Relaxed crystal structures

Ta5Te2 (I4/mmm), relaxed in rev-vdW-DF2:
{"group": "I4/mmm", "cell": {"a": 3.431, "c": 25.113}, "sites": [["Ta", "2a", 0, 0, 0], ["Ta", "4e", 0, 0, 0.1227], ["Ta", "4e", 0, 0, 0.4376], ["Te", "4e", 0, 0, 0.3138]]}

Ta3Te (P4/nmm), relaxed in rev-vdW-DF2:
{"group": "P4/nmm", "origin": 2, "cell": {"a": 3.412, "c": 14.173}, "sites": [["Ta", "2c", 0.25, 0.25, 0.0565], ["Ta", "2c", 0.25, 0.25, 0.8333], ["Ta", "2c", 0.25, 0.25, 0.2749], ["Te", "2c", 0.25, 0.25, 0.6125]]}

Nb3Te (P4/nmm), relaxed in rev-vdW-DF2:
{"group": "P4/nmm", "origin": 2, "cell": {"a": 3.424, "c": 14.039}, "sites": [["Nb", "2c", 0.25, 0.25, 0.0577], ["Nb", "2c", 0.25, 0.25, 0.8312], ["Nb", "2c", 0.25, 0.25, 0.2787], ["Te", "2c", 0.25, 0.25, 0.6118]]}
